Relaxed point defects in SiCAlN (Pmn21)

Each is one defect in a periodic cell, named by the atoms that it adds and removes. Nearby atoms may have rearranged, and its site needn't be the most stable one. Unless it was free, the lattice is the bulk crystal's, which may come from another functional.

One interstitial Si atom (Al16C16N16Si17, charge +3, atomic moments summing to 0.6 μB), loosely relaxed in r2SCAN:
65
Lattice="-6.1736 5.3465 5.0368 -6.1736 5.3465 -5.0368 -6.1736 -5.3465 5.0368" pbc="T T T"
N -7.7 3.185 -2.928
Si -7.7 4.983 -2.551
Al -9.251 7.617 -2.486
C -10.798 5.004 -0.669
C -7.698 5.046 -0.67
N -9.291 2.098 -0.648
N -6.135 2.16 -0.585
Al -7.706 3.092 -0.58
N -9.251 7.575 -0.554
N -3.083 2.176 -0.54
Al -10.839 3.091 -0.161
Si -9.261 5.892 -0.128
Si -9.25 0.413 -0.014
Si -12.306 0.462 0.032
Si -6.186 0.457 0.011
Si -3.082 0.476 0.024
Al -10.803 8.489 0.047
Al -4.635 3.124 0.061
Si -9.109 3.938 1.265
C -12.303 0.401 1.879
C -9.245 0.356 1.86
C -6.18 0.404 1.867
C -3.082 0.412 1.873
C -12.346 5.722 1.851
C -9.223 5.677 1.859
N -13.846 3.179 1.984
N -10.639 3.214 1.973
N -4.649 3.181 1.985
N -10.77 8.509 1.966
N -7.805 3.23 2.177
Si -10.783 -0.458 2.521
Si -7.701 -0.455 2.511
Si -4.628 -0.403 2.496
Si -13.879 4.898 2.53
Al -12.272 7.55 2.521
Al -12.325 2.229 2.581
Al -6.173 2.233 2.585
Si -10.88 4.985 2.615
Al -9.235 7.611 2.586
Si -7.563 5.009 2.696
Al -9.238 2.033 2.8
C -10.794 -0.386 4.384
C -7.708 -0.385 4.376
C -16.978 4.968 4.39
C -13.871 4.971 4.385
C -10.796 4.983 4.422
N -6.195 -3.179 4.486
N -12.317 2.186 4.499
N -6.179 2.181 4.525
C -7.694 4.995 4.489
N -9.255 2.154 4.646
Si -6.181 0.444 5.023
Si -12.311 0.457 5.038
Al -7.714 -2.221 5.095
Si -9.25 0.38 5.077
Al -13.865 3.142 5.084
Al -10.811 3.137 5.129
Al -7.696 3.124 5.152
C -9.244 0.325 6.909
C -12.305 0.403 6.911
N -13.88 3.164 7.007
N -10.812 3.204 7.039
Al -9.305 2.171 7.503
Si -10.782 -0.45 7.57
Al -12.35 2.247 7.596

N in place of one Al atom (Al15C16N17Si16, charge +2), loosely relaxed in r2SCAN:
64
Lattice="-6.1736 5.3465 5.0368 -6.1736 5.3465 -5.0368 -6.1736 -5.3465 5.0368" pbc="T T T"
N -4.671 3.251 -3.043
Si -7.861 4.856 -2.461
Al -9.318 7.487 -2.407
C -10.804 4.969 -0.663
N -9.245 2.159 -0.55
C -7.725 4.954 -0.644
N -6.169 2.167 -0.518
N -3.093 2.171 -0.527
N -9.274 7.523 -0.519
Si -6.151 0.433 0.005
Si -3.111 0.433 -0.02
Si -9.259 0.454 -0.004
Si -9.276 5.787 0.012
Al -10.783 3.127 0.06
Al -7.718 3.102 0.083
Al -4.63 3.117 0.069
Al -10.821 8.47 0.067
C -3.12 0.363 1.847
C -9.263 0.41 1.86
C -6.182 0.383 1.865
C -12.436 0.665 1.911
N -10.702 3.23 1.919
C -12.325 5.737 1.855
C -9.256 5.751 1.876
N -13.668 2.76 1.964
N -7.701 3.18 2.004
N -4.588 3.164 2
N -13.868 8.548 1.983
N -12.726 1.914 2.24
Si -4.664 -0.47 2.52
Si -7.718 -0.442 2.517
Si -10.793 4.872 2.507
Si -7.71 4.905 2.503
Si -10.747 -0.4 2.565
Al -6.173 2.225 2.585
Al -9.28 2.255 2.583
Si -13.826 5.043 2.586
Al -15.435 7.566 2.573
Al -12.342 7.595 2.605
Al -9.28 7.597 2.574
N -6.146 -3.162 4.436
C -10.808 -0.372 4.393
C -7.715 -0.39 4.393
C -16.984 4.973 4.412
C -13.886 4.951 4.4
C -10.805 4.955 4.372
C -7.718 4.976 4.403
N -9.252 2.163 4.517
N -6.174 2.172 4.511
N -12.375 2.136 4.656
Si -6.182 -4.856 4.87
Al -7.69 -2.26 4.96
Si -9.249 0.444 5.029
Si -6.167 0.442 5.02
Al -10.825 3.098 5.047
Si -12.355 0.445 5.05
Al -13.89 3.1 5.098
Al -7.716 3.115 5.084
C -9.223 0.324 6.903
C -12.329 0.351 6.917
N -13.913 3.189 7.034
N -10.789 3.163 7.009
Al -12.341 2.231 7.533
Si -10.796 -0.46 7.558

N in place of one Al atom (Al15C16N17Si16, charge -2, atomic moments summing to 1.3 μB), loosely relaxed in r2SCAN:
64
Lattice="-6.1736 5.3465 5.0368 -6.1736 5.3465 -5.0368 -6.1736 -5.3465 5.0368" pbc="T T T"
Si -7.761 4.869 -2.524
Al -9.197 7.596 -2.482
C -10.806 5.001 -0.663
C -7.716 4.965 -0.666
N -9.255 2.168 -0.544
N -6.176 2.179 -0.533
N -3.099 2.168 -0.545
N -9.25 7.528 -0.546
Si -9.257 0.446 -0.016
Si -6.177 0.433 -0.024
Si -3.096 0.445 -0.016
Si -9.255 5.802 -0.003
Al -10.796 8.458 0.044
Al -10.828 3.127 0.057
Al -7.731 3.119 0.077
Al -4.623 3.119 0.077
C -12.349 0.318 1.807
C -6.176 0.386 1.848
C -9.275 0.396 1.853
C -3.078 0.396 1.853
N -14.064 3.292 1.869
N -10.639 3.289 1.871
C -12.35 5.743 1.858
C -9.237 5.771 1.859
N -7.787 -2.107 2.022
N -4.566 -2.107 2.022
N -7.717 3.147 1.994
N -4.636 3.147 1.995
N -13.892 8.502 1.975
N -10.809 8.502 1.975
Si -10.765 -0.478 2.513
Si -7.729 -0.412 2.523
Si -4.623 -0.412 2.522
Si -13.905 4.883 2.473
Si -10.796 4.882 2.473
Si -7.731 4.878 2.514
N -12.359 1.454 2.588
Al -9.329 2.249 2.555
Al -6.177 2.225 2.572
Al -15.447 7.581 2.588
Al -12.35 7.563 2.577
Al -9.254 7.58 2.588
N -6.176 -3.171 4.419
C -10.811 -0.381 4.372
C -7.72 -0.345 4.374
C -16.967 4.953 4.38
C -13.896 4.972 4.362
C -10.805 4.972 4.362
C -7.733 4.954 4.38
N -9.277 2.182 4.491
N -6.176 2.183 4.502
Si -6.177 -4.875 4.927
Si -6.176 0.449 5.036
Si -9.272 0.456 5.034
Al -7.699 -2.22 5.092
Si -12.351 0.456 5.077
N -12.35 2.183 5.133
Al -13.89 3.137 5.106
Al -10.811 3.137 5.107
Al -7.731 3.112 5.081
C -12.35 0.261 6.949
C -9.291 0.426 6.896
Al -12.35 2.227 7.342
Si -10.796 -0.469 7.551

N in place of one Al atom (Al15C16N17Si16, charge -4), loosely relaxed in r2SCAN:
64
Lattice="-6.1736 5.3465 5.0368 -6.1736 5.3465 -5.0368 -6.1736 -5.3465 5.0368" pbc="T T T"
N -7.726 3.179 -2.996
Si -7.7 4.96 -2.45
Al -9.222 7.59 -2.437
C -10.819 4.921 -0.609
C -7.756 4.928 -0.585
N -9.306 2.152 -0.49
N -6.178 2.183 -0.49
N -3.052 2.154 -0.496
N -9.295 7.509 -0.518
Si -9.284 0.44 0.024
Si -6.177 0.443 0.028
Si -3.072 0.442 0.025
Si -12.348 5.753 0.027
Si -9.288 5.769 0.038
Al -7.768 3.098 0.107
Al -4.588 3.098 0.107
Al -10.819 8.481 0.109
Al -10.994 2.907 0.245
N -12.334 1.408 1.082
C -9.277 0.4 1.895
C -6.175 0.38 1.901
C -3.075 0.401 1.895
C -12.351 5.757 1.894
C -9.238 5.798 1.894
N -7.708 3.13 2.015
N -4.645 3.13 2.014
N -14.09 3.322 2.011
N -10.609 3.323 2.027
N -10.802 8.526 2.04
C -12.347 0.479 2.182
Si -13.916 4.919 2.527
Si -10.784 4.923 2.529
Si -7.737 4.873 2.502
Si -10.824 -0.389 2.589
Si -7.735 -0.445 2.551
Si -4.616 -0.449 2.554
Al -9.302 2.243 2.604
Al -6.176 2.218 2.615
Al -15.48 7.613 2.626
Al -12.351 7.591 2.613
Al -9.224 7.612 2.62
N -6.182 -3.075 3.987
C -7.707 -0.423 4.425
C -16.974 4.943 4.361
C -7.729 4.945 4.365
C -13.897 5.007 4.402
C -10.804 5.009 4.403
C -10.769 -0.42 4.453
N -9.231 2.161 4.522
N -6.177 2.171 4.543
Si -6.178 -4.725 4.642
Si -12.349 0.425 5.022
N -12.351 2.175 5.004
Al -13.913 3.137 5.035
Al -10.788 3.137 5.033
Si -9.239 0.423 5.077
Al -7.709 3.134 5.148
Al -7.551 -2.413 5.254
C -12.35 0.252 6.904
C -9.286 0.454 6.932
N -13.986 3.256 6.951
N -10.717 3.254 6.951
Al -12.351 2.263 7.177
Si -10.788 -0.473 7.537

N in place of one Al atom (Al15C16N17Si16, charge +1, atomic moments summing to 0.7 μB), loosely relaxed in r2SCAN:
64
Lattice="-6.1736 5.3465 5.0368 -6.1736 5.3465 -5.0368 -6.1736 -5.3465 5.0368" pbc="T T T"
N -4.681 3.26 -3.045
Si -7.816 4.905 -2.49
Al -9.281 7.5 -2.43
C -10.804 4.97 -0.665
C -7.721 4.96 -0.653
N -9.243 2.155 -0.555
N -6.173 2.163 -0.52
N -3.101 2.164 -0.534
N -9.273 7.522 -0.527
Si -9.259 0.444 -0.005
Si -6.166 0.423 -0.002
Si -3.111 0.427 -0.02
Al -10.792 3.118 0.036
Si -9.27 5.785 0.004
Al -7.721 3.107 0.073
Al -4.631 3.119 0.064
Al -10.821 8.474 0.066
C -3.125 0.364 1.848
C -9.263 0.406 1.862
C -6.184 0.373 1.861
C -12.441 0.693 1.872
N -13.678 2.846 1.941
N -10.711 3.227 1.906
C -12.329 5.731 1.858
C -9.257 5.75 1.868
N -7.706 3.174 1.998
N -4.588 3.157 1.999
N -13.862 8.562 1.979
N -12.649 2.014 2.316
Si -4.655 -0.467 2.516
Si -10.796 -0.355 2.55
Si -7.726 -0.442 2.518
Si -10.797 4.879 2.504
Si -7.714 4.901 2.512
Al -9.281 2.245 2.582
Al -6.169 2.217 2.579
Si -13.812 4.921 2.556
Al -15.416 7.555 2.567
Al -12.347 7.589 2.597
Al -9.294 7.603 2.576
N -6.151 -3.164 4.421
C -10.811 -0.371 4.393
C -7.717 -0.397 4.392
C -13.889 4.936 4.391
C -10.809 4.949 4.371
C -16.993 4.975 4.416
C -7.726 4.97 4.389
N -9.252 2.158 4.518
N -6.174 2.167 4.508
N -12.371 2.142 4.746
Si -6.202 -4.851 4.931
Al -7.692 -2.272 4.983
Si -9.252 0.429 5.034
Si -6.171 0.434 5.023
Si -12.352 0.438 5.061
Al -13.897 3.1 5.116
Al -10.817 3.097 5.066
Al -7.715 3.118 5.083
C -12.332 0.333 6.923
C -9.215 0.303 6.909
N -13.923 3.185 7.045
N -10.776 3.16 7.018
Al -12.342 2.221 7.524
Si -10.796 -0.465 7.569

N in place of one Al atom (Al15C16N17Si16, charge -1, atomic moments summing to 0.7 μB), loosely relaxed in r2SCAN:
64
Lattice="-6.1736 5.3465 5.0368 -6.1736 5.3465 -5.0368 -6.1736 -5.3465 5.0368" pbc="T T T"
Si -7.783 4.877 -2.484
Al -9.229 7.588 -2.469
C -10.807 4.988 -0.66
C -7.712 4.97 -0.648
N -9.251 2.164 -0.544
N -6.177 2.172 -0.528
N -3.103 2.165 -0.543
N -9.261 7.523 -0.536
Si -9.253 0.442 -0.015
Si -6.177 0.426 -0.016
Si -3.1 0.442 -0.015
Al -10.822 3.118 0.046
Si -9.267 5.799 0.002
Al -7.726 3.112 0.079
Al -4.628 3.112 0.08
Al -10.801 8.46 0.05
C -12.348 0.447 1.787
C -9.273 0.391 1.857
C -6.177 0.382 1.855
C -3.08 0.391 1.857
N -14.061 3.259 1.883
N -10.641 3.257 1.883
C -12.35 5.732 1.862
C -9.252 5.753 1.864
N -7.781 -2.128 2.012
N -4.573 -2.127 2.012
N -7.713 3.149 1.997
N -4.641 3.15 1.997
N -13.873 8.534 1.984
N -10.827 8.533 1.984
N -12.348 1.63 2.369
Si -7.724 -0.431 2.524
Si -4.629 -0.431 2.524
Si -13.896 4.874 2.49
Si -10.806 4.874 2.49
Si -7.732 4.876 2.518
Si -10.744 -0.471 2.553
Al -9.298 2.241 2.568
Al -6.177 2.22 2.58
Al -15.439 7.579 2.587
Al -12.35 7.558 2.588
Al -9.262 7.578 2.588
N -6.177 -3.163 4.407
C -10.815 -0.377 4.389
C -7.72 -0.359 4.377
C -16.966 4.954 4.385
C -13.894 4.963 4.37
C -10.807 4.963 4.37
C -7.735 4.954 4.385
N -9.266 2.177 4.501
N -6.177 2.179 4.511
Si -6.177 -4.868 4.876
Si -6.177 0.442 5.037
Si -9.26 0.453 5.038
N -12.351 2.168 5.032
Al -7.706 -2.229 5.084
Si -12.35 0.452 5.102
Al -13.888 3.124 5.099
Al -10.813 3.124 5.099
Al -7.726 3.114 5.087
C -9.276 0.407 6.9
C -12.35 0.276 6.958
Al -12.35 2.229 7.38
Si -10.795 -0.471 7.555

N in place of one Al atom (Al15C16N17Si16, charge -3, atomic moments summing to 0.5 μB), loosely relaxed in r2SCAN:
64
Lattice="-6.1736 5.3465 5.0368 -6.1736 5.3465 -5.0368 -6.1736 -5.3465 5.0368" pbc="T T T"
Si -7.766 4.893 -2.432
Al -9.212 7.597 -2.449
C -10.815 4.948 -0.62
C -7.75 4.941 -0.58
N -9.291 2.162 -0.502
N -6.178 2.183 -0.495
N -3.066 2.163 -0.505
N -9.285 7.52 -0.522
Si -9.285 0.445 0.019
Si -6.178 0.44 0.022
Si -3.07 0.446 0.019
Si -12.35 5.771 0.029
Si -9.285 5.788 0.038
Al -7.756 3.101 0.107
Al -4.601 3.101 0.107
Al -10.814 8.484 0.094
Al -10.922 3.005 0.177
N -12.336 1.279 1.192
C -9.275 0.399 1.892
C -6.176 0.387 1.895
C -3.078 0.399 1.892
C -12.35 5.757 1.893
C -9.238 5.794 1.891
N -7.712 3.142 2.015
N -4.641 3.142 2.014
N -14.067 3.315 1.975
N -10.634 3.316 1.985
N -13.903 8.515 2.034
N -10.798 8.515 2.034
C -12.346 0.29 2.118
Si -7.73 -0.432 2.545
Si -4.623 -0.434 2.547
Si -13.911 4.915 2.519
Si -10.789 4.917 2.52
Si -7.739 4.879 2.512
Si -10.758 -0.456 2.608
Al -6.177 2.226 2.612
Al -9.314 2.251 2.591
Al -15.478 7.6 2.616
Al -12.351 7.578 2.612
Al -9.224 7.599 2.613
N -6.181 -3.048 4.093
C -7.713 -0.394 4.414
C -16.978 4.956 4.368
C -13.899 5 4.397
C -10.803 5.003 4.399
C -7.723 4.958 4.37
C -10.775 -0.405 4.459
N -9.242 2.174 4.517
N -6.176 2.178 4.54
Si -6.178 -4.718 4.69
N -12.351 2.159 4.939
Al -13.901 3.133 5.044
Al -10.801 3.134 5.042
Si -12.35 0.427 5.075
Si -9.242 0.444 5.076
Al -7.713 3.137 5.131
Al -7.616 -2.327 5.199
C -12.35 0.281 6.936
C -9.288 0.447 6.929
N -13.969 3.251 6.969
N -10.733 3.25 6.969
Al -12.351 2.277 7.256
Si -10.787 -0.468 7.548

N in place of one Al atom (Al15C16N17Si16, charge +3, atomic moments summing to 0.6 μB), loosely relaxed in r2SCAN:
64
Lattice="-6.1736 5.3465 5.0368 -6.1736 5.3465 -5.0368 -6.1736 -5.3465 5.0368" pbc="T T T"
N -4.664 3.243 -3.039
Si -7.902 4.811 -2.437
Al -9.35 7.475 -2.389
C -10.809 4.986 -0.659
C -7.716 4.954 -0.64
N -9.244 2.167 -0.539
N -6.162 2.17 -0.511
N -3.096 2.163 -0.534
N -9.266 7.526 -0.514
Si -6.153 0.444 0.023
Si -3.105 0.432 -0.013
Si -9.264 0.463 0.01
Al -10.783 3.139 0.015
Si -9.269 5.79 -0.002
Al -7.707 3.103 0.089
Al -4.625 3.119 0.075
Al -10.815 8.469 0.073
C -9.268 0.415 1.869
C -6.185 0.386 1.875
C -3.118 0.36 1.853
C -12.383 0.577 1.886
N -13.664 2.63 1.908
N -10.599 3.326 1.895
C -9.245 5.726 1.863
C -12.341 5.755 1.86
N -7.697 3.175 2.005
N -4.585 3.165 2.003
N -13.878 8.533 1.99
N -12.836 1.748 2.107
Si -4.672 -0.464 2.525
Si -7.722 -0.439 2.521
Si -7.7 4.888 2.511
Si -10.72 -0.425 2.586
Al -9.244 2.245 2.612
Al -6.172 2.227 2.591
Si -10.823 4.931 2.556
Si -13.863 5.189 2.622
Al -15.457 7.582 2.586
Al -12.338 7.618 2.618
Al -9.287 7.595 2.573
N -6.142 -3.17 4.427
C -10.804 -0.371 4.405
C -7.716 -0.38 4.398
C -16.967 4.964 4.409
C -13.89 4.971 4.405
C -10.808 4.963 4.393
C -7.724 4.967 4.401
N -9.253 2.174 4.524
N -6.17 2.179 4.515
N -12.355 2.151 4.686
Si -6.174 -4.877 4.797
Al -7.694 -2.257 4.902
Si -9.25 0.456 5.029
Si -6.174 0.456 5.021
Si -12.348 0.467 5.056
Al -13.87 3.102 5.089
Al -10.828 3.1 5.071
Al -7.715 3.114 5.092
C -12.331 0.34 6.926
C -9.245 0.355 6.902
N -13.924 3.188 7.038
N -10.788 3.179 7.025
Al -12.343 2.23 7.497
Si -10.799 -0.464 7.561

N in place of one Si atom (Al16C16N17Si15, charge +1), loosely relaxed in r2SCAN:
64
Lattice="-6.1736 5.3465 5.0368 -6.1736 5.3465 -5.0368 -6.1736 -5.3465 5.0368" pbc="T T T"
N -6.181 5.301 -4.904
Si -7.765 4.87 -2.549
Al -9.268 7.588 -2.442
C -7.707 4.973 -0.683
C -10.781 5.002 -0.637
N -9.289 2.174 -0.511
N -6.183 2.17 -0.501
N -3.078 2.172 -0.514
N -9.264 7.539 -0.513
Si -6.181 0.436 0.019
Al -10.846 3.145 0.045
Si -12.356 5.755 0.016
Si -9.248 5.791 0.01
Si -9.316 0.479 0.054
Si -3.05 0.478 0.054
Al -7.73 3.121 0.076
Al -4.635 3.121 0.076
Al -10.824 8.378 0.106
C -12.356 0.213 1.595
C -9.268 0.394 1.888
C -6.182 0.377 1.881
C -3.098 0.394 1.889
C -12.356 5.711 1.888
C -9.23 5.711 1.91
N -13.912 3.17 1.987
N -10.801 3.168 1.987
N -7.713 3.191 2.027
N -4.653 3.191 2.027
N -13.91 8.486 2.005
N -10.803 8.486 2.005
Si -10.773 -0.477 2.488
Si -7.723 -0.44 2.535
Si -4.642 -0.442 2.534
Al -12.357 2.214 2.457
Si -13.913 4.897 2.53
Si -10.799 4.896 2.528
Si -7.648 4.921 2.531
Al -9.271 2.241 2.596
Al -6.183 2.21 2.598
Al -12.357 7.548 2.615
Al -15.479 7.565 2.599
Al -9.233 7.566 2.598
C -10.832 -0.374 4.353
C -7.758 -0.343 4.401
N -12.356 2.155 4.427
C -13.949 4.971 4.397
C -10.762 4.97 4.395
N -6.185 -2.947 4.461
N -6.183 2.149 4.525
N -9.275 2.191 4.524
C -17.249 4.995 4.505
C -7.465 4.994 4.505
Si -9.292 0.444 5.048
Si -12.356 0.458 5.013
Al -7.697 -2.201 5.082
Al -7.715 3.032 5.143
Al -13.887 3.121 5.092
Al -10.825 3.121 5.093
C -12.356 0.433 6.885
C -9.309 0.363 6.948
N -13.906 3.191 7.009
N -10.807 3.189 7.009
Si -10.892 -0.427 7.567
Al -12.357 2.278 7.686

N in place of one Si atom (Al16C16N17Si15, charge -1), loosely relaxed in r2SCAN:
64
Lattice="-6.1736 5.3465 5.0368 -6.1736 5.3465 -5.0368 -6.1736 -5.3465 5.0368" pbc="T T T"
Si -7.717 4.871 -2.544
Al -9.259 7.592 -2.45
C -10.769 5.012 -0.656
C -7.694 4.982 -0.676
N -9.262 2.203 -0.521
N -6.171 2.181 -0.518
N -3.08 2.203 -0.522
N -9.258 7.535 -0.521
Si -6.17 0.447 -0.002
Si -9.349 0.479 0.017
Si -2.993 0.48 0.016
Al -10.828 3.152 0.032
Si -9.238 5.805 -0.001
Al -7.717 3.137 0.069
Al -4.625 3.137 0.069
Al -10.834 8.458 0.085
N -12.345 10.394 0.201
C -12.344 0.216 1.648
C -9.271 0.399 1.873
C -6.17 0.388 1.863
C -3.07 0.399 1.873
C -12.344 5.72 1.869
C -9.223 5.72 1.893
N -13.905 3.187 1.977
N -10.783 3.187 1.977
N -7.7 3.197 2.006
N -4.641 3.197 2.005
N -13.904 8.485 2.005
N -10.784 8.484 2.005
Al -12.344 2.179 2.398
Si -10.799 -0.476 2.493
Si -7.722 -0.43 2.515
Si -4.619 -0.431 2.514
Si -13.902 4.906 2.516
Si -10.786 4.905 2.516
Al -9.256 2.245 2.587
Al -6.17 2.226 2.589
Si -7.651 4.938 2.563
Al -15.46 7.574 2.589
Al -12.344 7.564 2.59
Al -9.228 7.574 2.588
C -10.82 -0.364 4.361
C -7.745 -0.334 4.382
N -12.344 2.172 4.423
C -13.936 4.987 4.383
C -10.752 4.987 4.383
N -6.17 -2.917 4.459
N -6.171 2.149 4.505
N -9.257 2.188 4.516
C -17.145 4.97 4.47
C -7.544 4.971 4.47
Si -6.17 0.428 5.028
Si -12.344 0.468 5.016
Si -9.276 0.458 5.036
Al -7.686 -2.195 5.069
Al -13.882 3.13 5.073
Al -10.806 3.13 5.073
Al -7.681 3.112 5.122
C -12.344 0.434 6.886
C -9.292 0.374 6.93
N -13.893 3.196 6.997
N -10.796 3.195 6.997
Si -10.863 -0.409 7.6
Al -12.344 2.269 7.695

N in place of one Si atom (Al16C16N17Si15, charge -3), loosely relaxed in r2SCAN:
64
Lattice="-6.1736 5.3465 5.0368 -6.1736 5.3465 -5.0368 -6.1736 -5.3465 5.0368" pbc="T T T"
Si -7.759 4.861 -2.468
Al -9.307 7.626 -2.393
C -10.787 4.981 -0.633
C -7.731 4.96 -0.61
N -9.261 2.18 -0.499
N -6.175 2.193 -0.517
N -3.115 2.207 -0.532
N -9.288 7.494 -0.475
Si -9.231 0.419 -0.029
Si -6.131 0.459 0.006
Si -3.074 0.472 0.034
Al -4.641 3.157 0.037
Si -9.262 5.794 0.037
Al -10.844 3.104 0.052
Al -7.729 3.131 0.087
Al -10.965 8.612 0.081
N -12.763 10.153 0.458
C -12.451 0.212 1.745
C -9.259 0.394 1.855
C -6.172 0.395 1.874
C -3.1 0.404 1.904
N -4.665 3.166 1.927
C -12.333 5.728 1.862
C -9.232 5.714 1.922
N -13.929 3.19 1.992
N -10.808 3.174 1.997
N -7.71 3.207 2.018
N -10.823 8.511 2.006
N -13.965 8.459 2.101
Al -12.384 2.148 2.417
Si -10.835 -0.434 2.465
Si -7.724 -0.438 2.508
Si -4.636 -0.435 2.537
Si -13.897 4.918 2.524
Si -10.795 4.904 2.532
Al -9.255 2.248 2.592
Al -6.182 2.244 2.589
Si -7.641 4.957 2.615
Al -15.495 7.538 2.615
Al -12.373 7.57 2.603
Al -9.262 7.582 2.572
C -16.6 4.791 4.212
C -10.822 -0.338 4.341
C -7.741 -0.349 4.367
N -12.369 2.164 4.434
C -13.799 5.003 4.387
C -10.781 4.986 4.396
N -6.198 -2.942 4.479
N -9.259 2.209 4.511
N -6.212 2.155 4.501
C -7.706 5.023 4.5
Si -6.178 0.437 5.024
Si -12.359 0.46 5.035
Si -9.258 0.486 5.001
Al -7.715 -2.209 5.077
Al -13.925 3.138 5.063
Al -10.82 3.126 5.081
Al -7.679 3.192 5.208
C -9.236 0.405 6.837
C -12.305 0.405 6.899
N -13.903 3.184 6.999
N -10.821 3.185 7.015
Si -10.737 -0.446 7.553
Al -12.36 2.224 7.715

N in place of one Si atom (Al16C16N17Si15, charge +2, atomic moments summing to 0.6 μB), loosely relaxed in r2SCAN:
64
Lattice="-6.1736 5.3465 5.0368 -6.1736 5.3465 -5.0368 -6.1736 -5.3465 5.0368" pbc="T T T"
N -6.182 5.278 -4.901
Si -7.769 4.873 -2.546
Al -9.279 7.581 -2.434
C -7.709 4.969 -0.68
C -10.798 4.991 -0.643
N -9.286 2.165 -0.514
N -6.183 2.164 -0.505
N -3.08 2.165 -0.514
N -9.274 7.528 -0.51
Si -6.183 0.434 0.017
Si -12.356 5.764 0.021
Si -9.245 5.783 0.015
Si -9.307 0.468 0.059
Si -3.059 0.468 0.058
Al -7.721 3.116 0.076
Al -4.646 3.115 0.076
Al -10.776 3.154 0.089
Al -10.823 8.377 0.108
C -12.356 0.222 1.584
C -9.267 0.395 1.89
C -6.183 0.375 1.877
C -3.099 0.395 1.89
C -12.356 5.711 1.887
C -9.234 5.707 1.91
N -13.911 3.16 1.999
N -10.802 3.16 1.998
N -7.712 3.19 2.027
N -4.655 3.189 2.027
N -13.907 8.494 2.001
N -10.806 8.494 2.001
Si -10.77 -0.474 2.492
Si -7.722 -0.438 2.522
Si -4.643 -0.438 2.522
Al -12.356 2.221 2.498
Si -13.912 4.898 2.535
Si -10.8 4.899 2.534
Si -7.652 4.915 2.525
Al -9.26 2.234 2.603
Al -6.183 2.207 2.596
Al -15.471 7.566 2.593
Al -12.356 7.552 2.613
Al -9.242 7.565 2.593
N -6.183 -2.841 4.425
C -10.83 -0.378 4.357
C -7.741 -0.356 4.395
N -12.356 2.151 4.442
C -13.95 4.965 4.396
C -10.763 4.965 4.395
N -9.266 2.18 4.526
N -6.183 2.158 4.523
C -17.252 5.015 4.499
C -7.462 5.013 4.498
Si -12.356 0.45 5.012
Al -7.763 -2.193 5.126
Si -9.295 0.437 5.052
Al -7.717 3.031 5.144
Al -13.895 3.117 5.089
Al -10.818 3.117 5.088
C -12.356 0.428 6.888
C -9.305 0.36 6.947
N -13.91 3.192 7.007
N -10.803 3.191 7.007
Si -10.887 -0.432 7.562
Al -12.356 2.281 7.6

N in place of one Si atom (Al16C16N17Si15, charge -2, atomic moments summing to 0.6 μB), loosely relaxed in r2SCAN:
64
Lattice="-6.1736 5.3465 5.0368 -6.1736 5.3465 -5.0368 -6.1736 -5.3465 5.0368" pbc="T T T"
Si -7.774 4.863 -2.464
Al -9.291 7.6 -2.418
C -10.785 4.99 -0.635
C -7.728 4.97 -0.615
N -9.257 2.187 -0.509
N -6.179 2.186 -0.516
N -3.11 2.205 -0.521
N -9.283 7.515 -0.491
Si -9.251 0.443 -0.013
Si -6.15 0.449 0.004
Si -3.066 0.479 0.04
Al -10.84 3.116 0.048
Al -4.641 3.149 0.049
Si -9.264 5.802 0.033
Al -7.728 3.131 0.089
Al -10.897 8.545 0.075
N -12.654 10.222 0.379
C -12.451 0.207 1.725
C -9.278 0.395 1.862
C -6.183 0.39 1.871
C -3.107 0.399 1.904
C -12.338 5.728 1.863
C -9.234 5.717 1.919
N -13.927 3.187 1.99
N -10.805 3.173 1.994
N -7.711 3.2 2.021
N -4.653 3.173 1.954
N -10.813 8.501 2.004
N -13.948 8.48 2.06
Al -12.379 2.161 2.414
Si -10.838 -0.454 2.476
Si -7.733 -0.437 2.512
Si -4.645 -0.438 2.535
Si -13.892 4.913 2.516
Si -10.797 4.902 2.529
Al -9.261 2.243 2.596
Al -6.179 2.234 2.587
Si -7.655 4.942 2.606
Al -15.482 7.551 2.602
Al -12.367 7.572 2.598
Al -9.257 7.579 2.586
C -16.744 4.861 4.284
C -10.827 -0.347 4.352
C -7.746 -0.345 4.372
N -12.361 2.16 4.438
C -13.842 4.988 4.383
C -10.777 4.984 4.395
N -6.192 -2.936 4.479
N -9.254 2.201 4.517
N -6.192 2.152 4.499
C -7.683 5.01 4.51
Si -6.179 0.433 5.025
Si -12.357 0.46 5.041
Si -9.264 0.475 5.013
Al -7.71 -2.205 5.076
Al -13.903 3.128 5.074
Al -10.814 3.124 5.083
Al -7.667 3.162 5.172
C -12.323 0.406 6.912
C -9.252 0.391 6.867
N -13.905 3.185 7.004
N -10.817 3.186 7.013
Si -10.775 -0.436 7.559
Al -12.358 2.238 7.715
